Relaxed surfaces of Al5Ge (Cmmm)

Miller indices refer to the conventional cell with roughly a = 4.0 Å, b = 12.2 Å, c = 4.1 Å. A slab's termination, or an adsorbate's site, needn't be the most stable one. Unless it was free, the lattice is the bulk crystal's, which may come from another functional.

A (010) slab (15 Al and 3 Ge atoms), relaxed in PBEsol with the first 6 atoms held:
18
Lattice="4.0107 0 0 0 4.0429 0 0 0 30.15" pbc="T T F"
Ge 2.005 0 13.055
Al 0 2.021 13.055
Al 0 0 15.112
Al 2.005 2.021 15.115
Al 2.005 0 17.092
Al 0 2.021 17.095
Al 0 0 6.982
Ge 2.005 2.021 7.024
Al 2.005 0 9.035
Al 0 2.021 9.023
Al 0 0 10.99
Al 2.005 2.021 11.037
Al 0 0 19.13
Ge 2.005 2.021 19.126
Al 2.005 0 21.18
Al 0 2.021 21.19
Al 0 0 23.192
Al 2.005 2.021 23.18

A (010) slab (30 Al and 6 Ge atoms), relaxed in PBEsol:
36
Lattice="5.6948 0 0 0.0456 5.6946 0 0 0 32.2062" pbc="T T F"
Al 5.693 0.027 7.211
Ge 2.841 0.031 7.291
Al 1.426 1.51 9.05
Al 4.275 1.504 9.072
Al 1.461 4.237 9.067
Al 4.309 4.228 9.053
Al 0.003 0.016 11.016
Al 2.841 0.017 11.042
Al 2.865 2.865 11.08
Al 5.715 2.861 11.132
Al 1.435 1.415 13.107
Ge 4.271 1.416 13.119
Ge 1.462 4.287 13.11
Al 4.299 4.292 13.103
Al 0.025 2.858 15.111
Al 2.87 2.852 15.11
Al 2.89 5.685 15.142
Al 5.737 5.69 15.131
Al 1.438 1.428 17.075
Al 4.285 1.433 17.065
Al 1.456 4.26 17.095
Al 4.306 4.266 17.096
Al 0 0.009 19.099
Ge 2.859 0.008 19.087
Al 2.877 2.827 19.103
Ge 5.714 2.831 19.097
Al 1.461 4.257 21.075
Al 4.311 4.253 21.127
Al 1.433 1.407 21.19
Al 4.289 1.406 21.164
Al 5.714 2.881 23.139
Al 2.901 5.614 23.134
Al 2.867 2.89 23.153
Al 0.054 5.608 23.156
Ge 4.289 1.393 24.915
Al 1.437 1.397 24.995

A (131) slab (25 Al and 5 Ge atoms), relaxed in PBEsol:
30
Lattice="5.6948 0 0 -1.3895 7.4428 0 0 0 23.2789" pbc="T T F"
Ge -0.005 1.552 6.956
Al 2.851 1.605 6.975
Al 1.452 4.093 6.957
Al 4.289 4.092 6.95
Al 0.04 6.529 6.951
Al 2.859 6.544 6.951
Al 1.426 2.476 9.301
Al 4.279 2.482 9.299
Al 0.022 4.915 9.293
Al 2.866 4.915 9.291
Ge 1.469 7.391 9.326
Al 4.304 7.432 9.284
Al 1.407 0.872 11.649
Al 4.268 0.87 11.645
Al -0.008 3.305 11.634
Al 2.853 3.303 11.63
Al 1.435 5.809 11.639
Ge 4.283 5.809 11.639
Al -0.019 1.693 13.98
Al 2.833 1.699 13.978
Ge 1.401 4.227 13.952
Al 4.261 4.186 13.995
Al 0.004 6.703 13.988
Al 2.849 6.703 13.986
Al 2.808 0.082 16.322
Al 5.665 0.083 16.328
Al 1.409 2.57 16.304
Ge 4.265 2.623 16.323
Al 0.011 5.073 16.328
Al 2.83 5.089 16.328

A (151) slab (60 Al and 12 Ge atoms), relaxed in PBEsol:
72
Lattice="5.6948 0 0 -2.7334 18.7429 0 0 0 25.0317" pbc="T T F"
Al 2.858 2.241 7.132
Ge -0.01 2.304 7.17
Al 0.094 14.037 7.618
Al 2.924 13.993 7.599
Al 1.458 4.623 7.689
Al 4.28 4.644 7.676
Al 0.044 6.961 8.23
Al 2.866 6.999 8.25
Al -1.345 16.354 8.157
Al 1.549 16.358 8.178
Al 0.006 0.034 8.707
Ge 0.122 18.686 8.669
Ge 4.313 9.348 8.815
Al 1.457 9.352 8.839
Al 0.066 11.792 9.281
Al 2.912 11.757 9.273
Al 1.431 2.446 9.547
Al 4.276 2.466 9.528
Al -1.367 14.177 10.032
Al 1.522 14.174 10.031
Al 0.025 4.82 10.142
Al 2.858 4.808 10.127
Al 0.091 16.612 10.625
Al 4.3 7.219 10.731
Ge 2.955 16.641 10.674
Ge 1.457 7.185 10.803
Al 4.25 0.278 11.247
Al 1.414 0.27 11.281
Al 0.039 9.616 11.298
Al 2.897 9.627 11.283
Al -1.362 11.99 11.781
Al 1.469 11.982 11.777
Al -0.021 2.627 11.926
Al 2.853 2.624 11.955
Ge 0.074 14.406 12.449
Al 2.913 14.418 12.447
Al 1.437 5.045 12.585
Ge 4.277 5.057 12.583
Al -1.323 16.836 13.106
Al 1.498 16.839 13.077
Al 0.018 7.474 13.251
Al 2.882 7.481 13.255
Al -1.383 9.848 13.734
Al 1.454 9.837 13.749
Al 2.834 0.443 13.785
Al -0.025 0.451 13.751
Ge 2.894 12.279 14.228
Al 0.051 12.245 14.301
Ge 1.396 2.822 14.358
Al 4.26 2.851 14.406
Al -1.369 14.644 14.89
Al 1.493 14.656 14.905
Al 0.023 5.286 15
Al 2.829 5.29 15
Al 0.075 16.997 15.504
Al 2.92 17.017 15.485
Al 1.439 7.707 15.758
Al 4.285 7.671 15.75
Ge 0.038 10.115 16.216
Al 2.894 10.111 16.192
Al 1.384 0.686 16.325
Ge 4.229 0.778 16.362
Al -1.388 12.502 16.801
Al 1.485 12.464 16.782
Al 0.001 3.109 16.875
Al 2.802 3.105 16.854
Al 2.893 14.84 17.343
Al 4.257 5.426 17.414
Al 1.427 5.47 17.433
Al 0.071 14.819 17.355
Ge -1.334 17.159 17.861
Al 1.492 17.222 17.9

A (001) slab (20 Al and 4 Ge atoms), relaxed in PBEsol with the first 12 atoms held:
24
Lattice="4.0429 0 0 -2.0215 6.0954 0 0 0 27.9574" pbc="T T F"
Al 0 0 10.971
Al 2.021 2.056 10.971
Al 0 4.039 10.971
Ge 2.021 0 12.976
Al 0 2.059 12.976
Al 2.021 4.036 12.976
Al 0 0 14.981
Al 2.021 2.056 14.981
Al 0 4.039 14.981
Ge 2.021 0 16.987
Al 0 2.059 16.987
Al 2.021 4.036 16.987
Al 2.021 2.021 6.933
Al 0 4.074 6.933
Al 0 0 6.953
Ge 2.021 0 9.034
Al 0 2.073 8.951
Al 2.021 4.022 8.951
Al 0 0 18.993
Al 2.021 2.046 18.986
Al 0 4.049 18.986
Ge 2.021 0 20.935
Al 0 2.056 21.001
Al 2.021 4.039 21.001

A (111) slab (50 Al and 10 Ge atoms), relaxed in PBEsol:
60
Lattice="5.6948 0 0 -2.8246 12.5189 0 0 0 27.7834" pbc="T T F"
Ge -0.046 0.631 7.198
Al 2.8 0.609 7.293
Al -0.017 4.675 7.969
Al 2.814 4.683 7.967
Al -1.438 10.86 7.973
Al 1.405 10.893 7.985
Al 1.391 2.427 8.789
Al 4.238 2.436 8.772
Al 0.005 8.653 8.788
Al 2.813 8.666 8.767
Ge -1.439 6.464 9.543
Al 1.41 6.389 9.62
Al 5.672 0.07 9.824
Ge 2.814 0.023 9.968
Al -0.041 4.019 10.667
Al 2.829 3.996 10.677
Al -1.443 10.215 10.685
Al 1.419 10.219 10.694
Al 4.257 1.733 11.563
Al 1.378 1.759 11.563
Al -0.021 7.958 11.572
Al 2.834 7.963 11.567
Ge 1.417 5.669 12.398
Al 4.255 5.658 12.451
Ge 2.842 11.824 12.57
Al -0.01 11.864 12.592
Al -0.025 3.295 13.44
Al 2.82 3.285 13.445
Al -1.432 9.539 13.439
Al 1.402 9.533 13.431
Al 1.394 1.031 14.339
Al 4.239 1.022 14.343
Al 2.821 7.297 14.344
Al -0.013 7.302 14.353
Al 1.399 4.971 15.191
Ge 4.242 5.011 15.214
Al 2.829 11.178 15.332
Ge -0.028 11.166 15.386
Al -0.043 2.584 16.221
Al 2.836 2.558 16.221
Al -1.445 8.873 16.216
Al 1.41 8.878 16.211
Al 1.385 0.32 17.107
Al 4.255 0.298 17.117
Al -0.029 6.617 17.089
Al 2.832 6.62 17.098
Ge 1.4 4.294 17.815
Al 4.237 4.246 17.96
Al -0.021 10.446 18.164
Ge 2.829 10.372 18.24
Al -0.024 1.88 19.011
Al 2.823 1.89 18.994
Al -1.424 8.169 19.016
Al 1.385 8.183 18.995
Al -0.015 5.943 19.799
Al 2.827 5.976 19.81
Al -1.424 12.152 19.816
Al 1.406 12.16 19.814
Al 1.414 3.708 20.491
Ge 4.26 3.685 20.585

A (101) slab (40 Al and 8 Ge atoms), relaxed in PBEsol:
48
Lattice="5.6948 0 0 0 12.1908 0 0 0 23.8856" pbc="T T F"
Al 1.375 2.021 6.989
Al 4.249 2.025 7.002
Al 1.375 10.169 6.989
Al 4.249 10.166 7.002
Ge 4.234 6.095 7.146
Al 1.399 6.095 7.203
Ge 2.804 0 8.237
Al 5.655 0 8.302
Al 2.812 4.012 8.312
Al 5.662 4.03 8.322
Al 2.812 8.179 8.312
Al 5.662 8.16 8.322
Al 1.394 2.059 9.804
Al 4.238 2.056 9.809
Al 4.23 6.095 9.842
Al 1.394 10.132 9.804
Al 4.238 10.135 9.809
Ge 1.387 6.095 9.968
Al 2.807 0 11.134
Ge 5.661 0 11.115
Al 2.824 4.035 11.208
Al 5.651 4.035 11.203
Al 2.824 8.155 11.208
Al 5.651 8.156 11.203
Al 1.39 2.06 12.678
Al 4.258 2.06 12.683
Al 1.39 10.131 12.678
Al 4.258 10.13 12.683
Al 1.407 6.095 12.752
Ge 4.248 6.095 12.771
Ge 2.827 0 13.918
Al 5.679 0 14.043
Al 2.82 4.037 14.082
Al 5.671 4.04 14.076
Al 2.82 8.154 14.082
Al 5.671 8.151 14.076
Al 1.403 2.084 15.573
Al 4.247 2.065 15.563
Ge 1.41 6.095 15.648
Al 4.254 6.095 15.583
Al 1.403 10.107 15.573
Al 4.247 10.126 15.563
Al 2.815 0 16.683
Ge 5.675 0 16.74
Al 2.839 4.074 16.897
Al 5.66 4.071 16.884
Al 2.839 8.117 16.897
Al 5.66 8.12 16.884

A (010) slab (60 Al and 12 Ge atoms), relaxed in PBEsol:
72
Lattice="4.0429 0 0 0 16.0427 0 0 0 32.2062" pbc="T T F"
Al 0 12.057 7.073
Ge 2.021 14.075 7.079
Ge 2.021 10.19 7.213
Al 0 15.898 7.174
Al 0 2.014 8.888
Al 2.021 4.018 8.932
Al 0 6.024 8.947
Al 2.021 8.023 8.902
Al 0 10.005 9.08
Al 2.021 16.038 9.096
Al 2.021 12.043 9.151
Al 0 13.985 9.178
Al 2.021 2.046 10.945
Al 0 0.06 11.036
Al 0 4.016 10.958
Al 2.021 6.007 10.967
Al 0 7.979 10.96
Al 2.021 9.967 11.067
Al 0 11.982 11.092
Al 2.021 14.063 11.142
Ge 0 2.061 13.034
Al 2.021 0.083 13.085
Al 2.021 4.022 13.057
Ge 0 5.976 13.088
Al 2.021 7.962 13.06
Ge 0 9.967 13.064
Al 2.021 12.007 13.111
Ge 0 14.088 13.127
Al 0 0.01 15.11
Al 2.021 2.007 15.121
Al 0 4.008 15.108
Al 2.021 6.015 15.133
Al 0 8.008 15.117
Al 2.021 10.013 15.126
Al 0 12.022 15.111
Al 2.021 14.034 15.121
Al 0 1.992 17.08
Al 2.021 4 17.096
Al 0 6.012 17.086
Al 2.021 8.032 17.096
Al 0 10.028 17.085
Al 2.021 12.029 17.098
Al 0 14.036 17.073
Al 2.021 16.029 17.089
Ge 2.021 1.946 19.142
Al 0 3.986 19.095
Ge 2.021 6.066 19.079
Al 0 8.104 19.122
Al 0 12.043 19.149
Ge 2.021 13.997 19.118
Al 0 15.983 19.146
Ge 2.021 10.082 19.173
Al 0 1.946 21.14
Al 2.021 3.96 21.114
Al 0 6.041 21.064
Al 2.021 8.081 21.17
Al 2.021 12.038 21.248
Al 0 14.029 21.239
Al 2.021 16 21.247
Al 0 10.067 21.261
Al 2.021 5.964 23.028
Al 2.021 1.984 23.126
Al 0 4.022 23.055
Al 0 8.017 23.11
Al 0 0.002 23.304
Al 2.021 10.035 23.318
Al 0 12.039 23.274
Al 2.021 14.045 23.259
Ge 0 2.169 24.994
Al 2.021 7.877 25.033
Al 2.021 4.036 25.133
Ge 0 6.054 25.128
